Relaxed surfaces of Sm2RhCu (P21/m)

Miller indices refer to the conventional cell with roughly a = 5.7 Å, b = 4.4 Å, c = 7.7 Å, beta = 110.2°. A slab's termination, or an adsorbate's site, needn't be the most stable one. Unless it was free, the lattice is the bulk crystal's, which may come from another functional.

A (100) slab (4 Cu, 4 Rh and 8 Sm atoms), relaxed in RPBE:
16
Lattice="4.4813 0 0 0 7.7767 0 0 0 23.8747" pbc="T T F"
Sm 1.12 2.828 7.815
Sm 1.12 6.85 7.792
Cu 3.361 4.829 8.367
Rh 3.361 0.953 8.576
Rh 1.12 4.846 9.967
Cu 1.12 0.949 10.092
Sm 3.361 6.742 10.684
Sm 3.361 2.95 10.755
Sm 1.12 4.826 13.119
Sm 1.12 1.035 13.191
Cu 3.361 6.828 13.783
Rh 3.361 2.93 13.908
Rh 1.12 6.823 15.299
Cu 1.12 2.947 15.507
Sm 3.361 0.927 16.082
Sm 3.361 4.949 16.06

A (100) slab with O added as an adsorbate (8 Cu, 1 O, 8 Rh and 16 Sm atoms), relaxed in RPBE with the first 16 atoms held:
33
Lattice="-8.9627 0 0 -4.4813 -7.7767 0 0 0 23.8747" pbc="T T F"
Sm -7.842 -0.927 6.542
Sm -3.361 -0.927 6.542
Sm -7.842 -4.949 6.565
Sm -3.361 -4.949 6.565
Cu -10.083 -2.947 7.117
Cu -5.602 -2.947 7.117
Rh -10.083 -6.823 7.326
Rh -5.602 -6.823 7.326
Rh -7.842 -2.93 8.717
Rh -3.361 -2.93 8.717
Cu -12.324 -6.828 8.842
Cu -7.842 -6.828 8.842
Sm -5.602 -1.035 9.434
Sm -1.12 -1.035 9.434
Sm -10.083 -4.826 9.505
Sm -5.602 -4.826 9.505
Sm -7.821 -6.755 11.949
Sm -3.359 -2.962 11.894
Sm -7.821 -2.935 11.871
Sm -12.323 -6.726 11.963
Rh -10.044 -4.838 12.489
Cu -1.101 -0.987 12.574
Cu -5.585 -0.915 12.569
Rh -5.531 -4.842 12.723
Rh -3.317 -0.989 14.045
Rh -7.802 -0.913 14.046
Cu -7.787 -4.818 14.157
Cu -3.435 -4.827 14.348
Sm -5.643 -2.764 14.834
Sm -5.648 -6.909 14.853
Sm -10.119 -6.676 14.95
Sm -10.118 -2.999 14.932
O -10.948 -4.835 15.834

A (100) slab with O added as an adsorbate (8 Cu, 1 O, 8 Rh and 16 Sm atoms), relaxed in RPBE with the first 16 atoms held:
33
Lattice="-8.9627 0 0 -4.4813 -7.7767 0 0 0 23.8747" pbc="T T F"
Sm -7.842 -0.927 6.542
Sm -3.361 -0.927 6.542
Sm -7.842 -4.949 6.565
Sm -3.361 -4.949 6.565
Cu -10.083 -2.947 7.117
Cu -5.602 -2.947 7.117
Rh -10.083 -6.823 7.326
Rh -5.602 -6.823 7.326
Rh -7.842 -2.93 8.717
Rh -3.361 -2.93 8.717
Cu -12.324 -6.828 8.842
Cu -7.842 -6.828 8.842
Sm -5.602 -1.035 9.434
Sm -1.12 -1.035 9.434
Sm -10.083 -4.826 9.505
Sm -5.602 -4.826 9.505
Sm -12.335 -6.713 11.938
Sm -7.858 -2.962 11.865
Sm -3.382 -2.896 11.894
Sm -7.872 -6.781 11.974
Cu -5.638 -0.946 12.537
Cu -1.18 -0.94 12.507
Rh -5.627 -4.88 12.642
Rh -10.11 -4.786 12.637
Rh -7.917 -0.945 13.954
Cu -7.899 -4.882 14.233
Cu -3.42 -4.749 14.232
Rh -3.209 -0.937 14.196
Sm -5.599 -6.851 14.808
Sm -10.081 -2.806 14.789
Sm -10.173 -6.919 14.993
Sm -5.684 -2.734 14.971
O -4.758 -0.938 15.802

A (100) slab with O added as an adsorbate (8 Cu, 1 O, 8 Rh and 16 Sm atoms), relaxed in RPBE with the first 16 atoms held:
33
Lattice="-8.9627 0 0 -4.4813 -7.7767 0 0 0 23.8747" pbc="T T F"
Sm -7.842 -0.927 6.542
Sm -3.361 -0.927 6.542
Sm -7.842 -4.949 6.565
Sm -3.361 -4.949 6.565
Cu -10.083 -2.947 7.117
Cu -5.602 -2.947 7.117
Rh -10.083 -6.823 7.326
Rh -5.602 -6.823 7.326
Rh -7.842 -2.93 8.717
Rh -3.361 -2.93 8.717
Cu -12.324 -6.828 8.842
Cu -7.842 -6.828 8.842
Sm -5.602 -1.035 9.434
Sm -1.12 -1.035 9.434
Sm -10.083 -4.826 9.505
Sm -5.602 -4.826 9.505
Sm -7.861 -2.95 11.878
Sm -3.343 -2.95 11.878
Sm -12.355 -6.727 11.957
Sm -7.811 -6.727 11.957
Cu -5.602 -0.943 12.438
Rh -10.083 -4.914 12.668
Rh -5.602 -4.756 12.651
Cu -1.12 -0.958 12.658
Rh -7.741 -0.956 13.932
Rh -3.462 -0.956 13.932
Cu -7.845 -4.816 14.261
Cu -3.358 -4.816 14.261
Sm -10.083 -6.855 14.811
Sm -5.602 -2.825 14.793
Sm -5.602 -7.023 15.191
Sm -10.083 -2.664 15.176
O -1.12 -0.958 16.452

A (100) slab with CO added as an adsorbate (1 C, 8 Cu, 1 O, 8 Rh and 16 Sm atoms), relaxed in RPBE with the first 16 atoms held:
34
Lattice="-8.9627 0 0 -4.4813 -7.7767 0 0 0 23.8747" pbc="T T F"
Sm -7.842 -0.927 6.542
Sm -3.361 -0.927 6.542
Sm -7.842 -4.949 6.565
Sm -3.361 -4.949 6.565
Cu -10.083 -2.947 7.117
Cu -5.602 -2.947 7.117
Rh -10.083 -6.823 7.326
Rh -5.602 -6.823 7.326
Rh -7.842 -2.93 8.717
Rh -3.361 -2.93 8.717
Cu -12.324 -6.828 8.842
Cu -7.842 -6.828 8.842
Sm -5.602 -1.035 9.434
Sm -1.12 -1.035 9.434
Sm -10.083 -4.826 9.505
Sm -5.602 -4.826 9.505
Sm -7.856 -6.779 11.938
Sm -12.314 -6.723 11.945
Sm -7.833 -2.972 11.878
Sm -3.37 -2.919 11.861
Cu -1.118 -0.951 12.539
Cu -5.54 -0.956 12.594
Rh -10.09 -4.85 12.666
Rh -5.607 -4.845 12.673
Rh -7.838 -0.956 14.009
Cu -7.863 -4.883 14.232
Cu -3.383 -4.778 14.233
Rh -3.232 -0.954 14.247
Sm -5.564 -6.822 14.837
Sm -10.048 -2.861 14.816
Sm -10.193 -6.867 14.914
Sm -5.703 -2.81 14.89
C -3.905 -0.938 15.978
O -4.883 -0.906 16.752

A (100) slab with H added as an adsorbate (8 Cu, 1 H, 8 Rh and 16 Sm atoms), relaxed in RPBE with the first 16 atoms held:
33
Lattice="-8.9627 0 0 -4.4813 -7.7767 0 0 0 23.8747" pbc="T T F"
Sm -7.842 -0.927 6.542
Sm -3.361 -0.927 6.542
Sm -7.842 -4.949 6.565
Sm -3.361 -4.949 6.565
Cu -10.083 -2.947 7.117
Cu -5.602 -2.947 7.117
Rh -10.083 -6.823 7.326
Rh -5.602 -6.823 7.326
Rh -7.842 -2.93 8.717
Rh -3.361 -2.93 8.717
Cu -12.324 -6.828 8.842
Cu -7.842 -6.828 8.842
Sm -5.602 -1.035 9.434
Sm -1.12 -1.035 9.434
Sm -10.083 -4.826 9.505
Sm -5.602 -4.826 9.505
Sm -7.85 -6.783 11.946
Sm -12.341 -6.74 11.94
Sm -7.857 -2.952 11.869
Sm -3.368 -2.914 11.862
Cu -5.585 -0.947 12.541
Rh -10.103 -4.844 12.644
Rh -5.621 -4.848 12.645
Cu -1.169 -0.946 12.555
Rh -7.843 -0.947 14.03
Cu -7.868 -4.834 14.226
Cu -3.389 -4.817 14.227
Rh -3.31 -0.942 14.305
Sm -10.114 -6.858 14.832
Sm -5.623 -6.851 14.828
Sm -10.108 -2.817 14.799
Sm -5.623 -2.804 14.807
H -4.244 -0.934 15.762

A (100) slab with H added as an adsorbate (8 Cu, 1 H, 8 Rh and 16 Sm atoms), relaxed in RPBE with the first 16 atoms held:
33
Lattice="-8.9627 0 0 -4.4813 -7.7767 0 0 0 23.8747" pbc="T T F"
Sm -7.842 -0.927 6.542
Sm -3.361 -0.927 6.542
Sm -7.842 -4.949 6.565
Sm -3.361 -4.949 6.565
Cu -10.083 -2.947 7.117
Cu -5.602 -2.947 7.117
Rh -10.083 -6.823 7.326
Rh -5.602 -6.823 7.326
Rh -7.842 -2.93 8.717
Rh -3.361 -2.93 8.717
Cu -12.324 -6.828 8.842
Cu -7.842 -6.828 8.842
Sm -5.602 -1.035 9.434
Sm -1.12 -1.035 9.434
Sm -10.083 -4.826 9.505
Sm -5.602 -4.826 9.505
Sm -12.335 -6.757 11.94
Sm -7.831 -6.757 11.94
Sm -7.833 -2.933 11.867
Sm -3.37 -2.933 11.867
Rh -10.083 -4.838 12.594
Rh -5.602 -4.839 12.609
Cu -1.12 -0.993 12.563
Cu -5.602 -0.911 12.555
Rh -7.843 -0.951 14.057
Rh -3.361 -0.951 14.057
Cu -7.785 -4.82 14.166
Cu -3.418 -4.82 14.166
Sm -5.602 -6.891 14.819
Sm -5.602 -2.78 14.797
Sm -10.083 -6.681 14.907
Sm -10.083 -2.988 14.894
H -10.083 -4.832 16.268

A (100) slab with S added as an adsorbate (8 Cu, 8 Rh, 1 S and 16 Sm atoms), relaxed in RPBE with the first 16 atoms held:
33
Lattice="-8.9627 0 0 -4.4813 -7.7767 0 0 0 23.8747" pbc="T T F"
Sm -7.842 -0.927 6.542
Sm -3.361 -0.927 6.542
Sm -7.842 -4.949 6.565
Sm -3.361 -4.949 6.565
Cu -10.083 -2.947 7.117
Cu -5.602 -2.947 7.117
Rh -10.083 -6.823 7.326
Rh -5.602 -6.823 7.326
Rh -7.842 -2.93 8.717
Rh -3.361 -2.93 8.717
Cu -12.324 -6.828 8.842
Cu -7.842 -6.828 8.842
Sm -5.602 -1.035 9.434
Sm -1.12 -1.035 9.434
Sm -10.083 -4.826 9.505
Sm -5.602 -4.826 9.505
Sm -7.842 -2.909 11.813
Sm -7.842 -6.783 11.879
Sm -3.361 -2.942 11.94
Sm -12.324 -6.735 12.022
Rh -10.093 -4.836 12.621
Rh -5.592 -4.836 12.621
Cu -5.604 -0.951 12.625
Cu -1.118 -0.951 12.625
Cu -7.842 -4.82 13.978
Rh -7.842 -0.966 14.07
Rh -3.361 -0.932 14.069
Cu -3.361 -4.807 14.266
Sm -9.883 -6.767 14.929
Sm -5.801 -6.767 14.929
Sm -9.884 -2.896 14.919
Sm -5.801 -2.896 14.919
S -7.842 -4.84 16.281

A (100) slab with S added as an adsorbate (8 Cu, 8 Rh, 1 S and 16 Sm atoms), relaxed in RPBE with the first 16 atoms held:
33
Lattice="-8.9627 0 0 -4.4813 -7.7767 0 0 0 23.8747" pbc="T T F"
Sm -7.842 -0.927 6.542
Sm -3.361 -0.927 6.542
Sm -7.842 -4.949 6.565
Sm -3.361 -4.949 6.565
Cu -10.083 -2.947 7.117
Cu -5.602 -2.947 7.117
Rh -10.083 -6.823 7.326
Rh -5.602 -6.823 7.326
Rh -7.842 -2.93 8.717
Rh -3.361 -2.93 8.717
Cu -12.324 -6.828 8.842
Cu -7.842 -6.828 8.842
Sm -5.602 -1.035 9.434
Sm -1.12 -1.035 9.434
Sm -10.083 -4.826 9.505
Sm -5.602 -4.826 9.505
Sm -3.361 -3.011 11.815
Sm -7.842 -6.659 11.896
Sm -7.842 -2.92 11.936
Sm -12.324 -6.751 12.011
Cu -5.631 -0.94 12.501
Cu -1.091 -0.94 12.501
Rh -10.083 -4.828 12.77
Rh -5.602 -4.828 12.77
Rh -3.361 -0.946 13.77
Rh -7.842 -0.945 14.111
Cu -3.361 -4.909 14.301
Cu -7.842 -4.713 14.287
Sm -9.957 -6.909 14.935
Sm -5.728 -6.909 14.935
Sm -10.212 -2.733 14.912
Sm -5.472 -2.733 14.912
S -3.361 -0.901 16.232

A (100) slab with OH added as an adsorbate (8 Cu, 1 H, 1 O, 8 Rh and 16 Sm atoms), relaxed in RPBE with the first 16 atoms held:
34
Lattice="-8.9627 0 0 -4.4813 -7.7767 0 0 0 23.8747" pbc="T T F"
Sm -7.842 -0.927 6.542
Sm -3.361 -0.927 6.542
Sm -7.842 -4.949 6.565
Sm -3.361 -4.949 6.565
Cu -10.083 -2.947 7.117
Cu -5.602 -2.947 7.117
Rh -10.083 -6.823 7.326
Rh -5.602 -6.823 7.326
Rh -7.842 -2.93 8.717
Rh -3.361 -2.93 8.717
Cu -12.324 -6.828 8.842
Cu -7.842 -6.828 8.842
Sm -5.602 -1.035 9.434
Sm -1.12 -1.035 9.434
Sm -10.083 -4.826 9.505
Sm -5.602 -4.826 9.505
Sm -12.336 -6.767 11.944
Sm -7.83 -6.772 11.94
Sm -7.83 -2.926 11.865
Sm -3.373 -2.931 11.87
Rh -5.608 -4.851 12.598
Rh -10.087 -4.842 12.634
Cu -1.117 -1.006 12.572
Cu -5.598 -0.903 12.567
Cu -7.783 -4.822 14.11
Cu -3.443 -4.821 14.125
Rh -3.354 -0.969 14.085
Rh -7.837 -0.938 14.084
Sm -5.617 -6.909 14.818
Sm -5.617 -2.766 14.799
Sm -10.087 -6.675 14.946
Sm -10.086 -3.001 14.933
O -10.166 -4.837 16.474
H -10.869 -4.832 17.145

A (11-2) slab (8 Cu, 8 Rh and 16 Sm atoms), relaxed in r2SCAN:
32
Lattice="7.1495 0 0 -0.3707 8.9285 0 0 0 24.8148" pbc="T T F"
Sm 6.175 8.288 7.846
Cu 0.466 5.675 7.894
Sm 3.011 3.897 7.991
Rh 4.409 1.152 8.103
Cu 1.78 1.268 8.648
Sm 6.49 3.039 8.585
Sm 2.733 7.551 8.594
Rh 5.086 5.721 8.794
Rh 1.597 3.314 10.439
Cu 4.932 7.79 10.45
Sm 3.933 1.488 10.731
Sm 0.188 5.933 10.722
Sm 0.468 0.66 11.299
Sm 3.776 5.16 11.294
Cu 6.239 3.345 11.481
Rh 2.414 7.774 11.47
Cu 2.614 0.789 13.334
Rh 6.068 5.289 13.345
Sm 1.236 3.475 13.515
Sm 4.706 7.904 13.52
Sm 4.92 2.647 14.084
Sm 1.144 7.13 14.093
Rh 0.106 0.821 14.376
Cu 3.551 5.274 14.364
Rh 3.396 7.343 16.02
Sm 2.364 1.096 16.23
Cu -0.077 2.867 16.167
Sm 5.749 5.512 16.221
Rh 4.444 2.983 16.711
Sm 5.842 0.237 16.824
Cu 0.866 7.388 16.921
Sm 2.308 4.775 16.969

A (012) slab (8 Cu, 8 Rh and 16 Sm atoms), relaxed in r2SCAN:
32
Lattice="5.6256 0 0 -2.6361 11.3721 0 0 0 24.8002" pbc="T T F"
Sm -0.065 2.183 7.908
Cu 4.149 4.912 7.87
Sm -1.502 8.019 7.935
Rh 2.951 10.716 8.081
Sm 1.384 5.573 8.588
Sm 0.077 11.29 8.593
Cu 1.378 8.614 8.679
Rh 2.673 2.911 8.801
Rh 2.993 7.214 10.381
Cu 4.245 1.516 10.466
Sm 4.175 4.527 10.681
Sm 2.933 10.198 10.729
Sm 1.477 2.183 11.273
Sm 0.101 7.927 11.309
Cu 1.453 5.224 11.443
Rh 0.115 10.918 11.539
Rh 2.874 3.878 13.261
Cu 1.536 9.572 13.357
Sm 4.148 1.241 13.527
Sm 2.888 6.869 13.491
Sm 0.057 4.598 14.071
Sm -1.186 10.269 14.119
Cu 1.381 1.908 14.334
Rh -0.003 7.582 14.419
Rh 2.953 0.513 15.999
Cu 1.611 6.182 16.121
Sm 2.913 3.506 16.207
Sm 1.606 9.223 16.212
Rh 0.038 4.08 16.72
Sm 0.065 1.241 16.892
Sm -1.134 6.776 16.865
Cu -1.16 9.884 16.93

A (010) slab (6 Cu, 6 Rh and 12 Sm atoms), relaxed in r2SCAN:
24
Lattice="5.6256 0 0 -2.6361 7.1729 0 0 0 26.4907" pbc="T T F"
Sm 4.023 0.404 7.785
Cu 1.266 1.399 7.838
Sm 2.775 4.066 7.806
Rh 0.027 5.158 8
Rh 2.903 2.06 9.805
Sm 0.036 3.094 9.919
Cu 1.589 5.627 9.971
Sm -1.23 6.61 9.989
Sm 4.14 0.519 12.109
Cu 1.409 1.528 12.132
Sm 2.887 4.049 12.135
Rh 0.06 5.116 12.201
Rh 2.929 2.057 14.29
Sm 0.103 3.124 14.356
Cu 1.58 5.645 14.359
Sm -1.151 6.654 14.382
Sm 4.219 0.563 16.502
Cu 1.4 1.546 16.52
Sm 2.954 4.079 16.572
Rh 0.087 5.112 16.686
Rh 2.963 2.015 18.491
Sm 0.214 3.106 18.685
Cu 1.724 5.774 18.653
Sm -1.034 6.769 18.705

A (001) slab (4 Cu, 4 Rh and 8 Sm atoms), relaxed in r2SCAN:
16
Lattice="4.4123 0 0 0 5.6256 0 0 0 28.7834" pbc="T T F"
Sm 3.309 1.064 7.864
Cu 3.309 3.994 8.817
Rh 1.103 0.024 9.261
Sm 1.103 2.722 10.297
Sm 3.309 5.553 11.273
Rh 3.309 2.731 12.362
Cu 1.103 4.208 12.863
Sm 1.103 1.475 13.869
Sm 3.309 4.151 14.915
Cu 3.309 1.417 15.921
Rh 1.103 2.894 16.421
Sm 1.103 0.072 17.51
Sm 3.309 2.903 18.487
Rh 3.309 5.602 19.522
Cu 1.103 1.632 19.967
Sm 1.103 4.561 20.92

A (20-1) slab (8 Cu, 8 Rh and 16 Sm atoms), relaxed in r2SCAN:
32
Lattice="4.4123 0 0 0 14.3501 0 0 0 26.7621" pbc="T T F"
Sm 1.103 7.788 7.95
Cu 3.309 5.906 8.007
Sm 3.309 3.333 9.161
Sm 1.103 11.162 9.198
Rh 3.309 9.178 9.306
Rh 1.103 5.207 9.387
Cu 3.309 12.732 10.412
Sm 1.103 0.442 10.477
Sm 3.309 6.656 10.692
Cu 1.103 8.666 10.724
Rh 3.309 1.96 11.634
Rh 1.103 12.234 11.912
Sm 1.103 3.982 12.012
Sm 3.309 10.228 11.991
Sm 3.309 13.759 13.138
Cu 1.103 1.386 13.207
Cu 3.309 5.581 13.555
Sm 1.103 7.558 13.624
Sm 3.309 2.985 14.75
Sm 1.103 11.09 14.771
Rh 3.309 9.083 14.851
Rh 1.103 5.007 15.128
Cu 3.309 12.652 16.038
Sm 1.103 0.312 16.07
Sm 3.309 6.526 16.285
Cu 1.103 8.585 16.35
Rh 3.309 1.761 17.375
Rh 1.103 12.139 17.456
Sm 1.103 3.634 17.601
Sm 3.309 10.155 17.565
Cu 1.103 1.062 18.756
Sm 3.309 13.529 18.812

A (011) slab (6 Cu, 6 Rh and 12 Sm atoms), relaxed in r2SCAN:
24
Lattice="5.6256 0 0 -2.6361 8.4213 0 0 0 26.4498" pbc="T T F"
Cu 4.343 0.2 8.003
Sm 1.552 1.128 8.376
Sm 2.958 6.118 8.808
Rh 0.032 7.192 9.399
Rh 2.912 3.381 9.729
Sm 0.112 4.284 10.166
Sm 4.195 0.927 10.716
Cu 1.412 1.804 11.195
Cu 1.596 6.466 11.445
Sm -1.167 7.353 12.002
Sm 2.904 4.014 12.521
Rh 0.088 4.926 13.053
Rh 2.901 1.184 13.397
Sm 0.085 2.096 13.929
Sm 1.52 7.178 14.448
Cu -1.243 8.065 15.005
Cu 1.578 4.306 15.255
Sm -1.206 5.183 15.734
Sm 2.877 1.825 16.284
Rh 0.077 2.729 16.721
Rh 0.321 7.339 17.051
Sm -2.604 8.413 17.642
Sm 1.437 4.982 18.074
Cu -1.353 5.909 18.447

A (310) slab (14 Cu, 14 Rh and 28 Sm atoms), relaxed in r2SCAN:
56
Lattice="7.642 0 0 1.9406 14.2512 0 0 0 27.6265" pbc="T T F"
Cu 2.907 0.563 7.756
Rh 6.723 0.658 7.991
Sm 0.892 2.781 8.068
Sm 4.888 2.773 8.099
Cu 2.892 4.406 9.474
Rh 6.711 4.411 9.573
Sm 0.937 6.64 9.59
Sm 4.841 6.636 9.61
Sm 2.883 13.909 9.791
Sm 6.759 13.878 9.868
Rh 2.874 1.738 10.088
Cu 6.711 1.804 10.242
Cu 2.901 8.412 10.997
Rh 6.7 8.334 11.143
Sm 8.581 10.637 11.147
Sm 4.839 10.666 11.19
Sm 1.021 3.517 11.554
Sm 4.734 3.49 11.604
Rh 2.872 5.842 11.691
Cu 6.714 5.8 11.75
Cu 2.862 12.547 12.531
Rh 6.745 12.556 12.484
Sm 2.889 0.539 12.887
Sm 6.648 0.577 12.98
Sm 4.747 7.586 13.133
Sm 8.65 7.622 13.084
Rh 2.899 9.931 13.237
Cu 6.686 9.917 13.263
Cu 0.956 2.378 14.364
Rh 4.743 2.363 14.39
Sm 2.895 4.709 14.494
Sm 6.634 4.673 14.543
Sm 8.636 11.717 14.647
Sm 4.753 11.755 14.74
Rh 2.838 13.99 15.143
Cu 6.721 13.999 15.096
Cu 0.928 6.494 15.877
Rh 4.77 6.452 15.936
Sm 2.908 8.805 16.023
Sm 6.621 8.778 16.073
Sm 2.803 1.629 16.437
Sm 6.702 1.657 16.479
Rh 0.942 3.961 16.484
Cu 4.741 3.883 16.629
Cu 8.573 10.49 17.384
Rh 4.768 10.557 17.539
Sm 6.699 12.636 17.836
Sm 2.824 12.668 17.759
Sm 2.801 5.658 18.017
Sm 6.705 5.655 18.036
Rh 8.573 7.883 18.054
Cu 4.75 7.889 18.153
Sm 2.754 9.522 19.528
Sm 6.75 9.514 19.559
Rh 8.56 11.636 19.635
Cu 4.735 11.731 19.87

A (112) slab (10 Cu, 10 Rh and 20 Sm atoms), relaxed in r2SCAN:
40
Lattice="7.1495 0 0 3.3718 11.176 0 0 0 25.1086" pbc="T T F"
Sm 7.655 9.252 7.826
Sm 5.822 3.554 7.852
Cu 0.881 1.72 8.109
Cu 7.208 6.308 8.217
Rh 2.464 7.4 8.328
Rh 5.717 0.652 8.404
Sm 2.132 4.399 8.515
Sm 3.948 9.852 8.515
Sm 3.25 1.018 9.829
Sm 4.791 6.643 9.909
Rh 7.088 4.527 10.226
Cu 4.433 3.688 10.311
Rh 6.122 9.292 10.269
Cu 8.771 10.148 10.331
Sm 6.72 1.672 10.748
Sm 8.385 7.232 10.75
Sm 2.127 3.959 12.242
Sm 3.858 9.444 12.24
Rh 4.286 1.978 12.453
Cu 5.956 7.567 12.486
Cu 1.843 0.947 12.622
Rh 3.512 6.536 12.656
Sm 5.672 4.555 12.867
Sm 7.312 10.246 12.868
Sm 6.563 1.281 14.358
Sm 8.228 6.842 14.361
Cu 3.366 4.825 14.797
Cu 9.549 9.542 14.778
Rh 5.048 10.398 14.84
Rh 7.86 3.987 14.883
Sm 3.007 1.871 15.2
Sm 4.548 7.496 15.279
Sm 5.667 4.115 16.593
Sm 7.222 9.837 16.594
Rh 9.231 7.862 16.705
Rh 5.335 1.113 16.781
Cu 7.74 2.206 16.891
Cu 6.917 6.793 17
Sm 1.976 4.96 17.256
Sm 3.515 10.438 17.283

A (21-2) slab (10 Cu, 10 Rh and 20 Sm atoms), relaxed in r2SCAN:
40
Lattice="7.7709 0 0 -2.1642 10.239 0 0 0 25.2107" pbc="T T F"
Sm 5.696 2.784 7.849
Sm 0.798 7.985 7.904
Cu -0.15 5.085 8.234
Cu 3.631 7.773 8.173
Rh 0.614 2.601 8.345
Rh 2.717 10.19 8.448
Sm 5.46 10.138 8.462
Sm 2.671 4.941 8.616
Sm 2.863 1.465 9.915
Sm 5.703 6.564 9.919
Rh 4.664 3.84 10.292
Rh 0.939 6.429 10.299
Cu 5.872 1.345 10.355
Cu -0.29 8.936 10.361
Sm -0.096 3.613 10.765
Sm 2.727 8.738 10.816
Sm 2.939 5.331 12.23
Sm 0.096 0.159 12.329
Cu 5.783 5.13 12.495
Rh 4.821 7.621 12.611
Rh 0.786 10.223 12.6
Cu 1.988 2.476 12.716
Sm -0.096 7.446 12.882
Sm 4.832 2.274 12.981
Sm 0.096 3.992 14.446
Sm 2.88 9.106 14.395
Cu -1.874 8.909 14.85
Rh 6.832 1.176 14.912
Rh 3.107 3.766 14.918
Cu 1.899 6.261 14.855
Sm 2.068 1.042 15.292
Sm 4.908 6.14 15.295
Sm 5.1 2.664 16.595
Sm 0.146 7.706 16.749
Rh 2.89 7.654 16.763
Rh -0.614 5.005 16.866
Cu 0.15 2.52 16.977
Cu 1.975 10.072 17.037
Sm 4.808 9.86 17.307
Sm 2.075 4.822 17.362
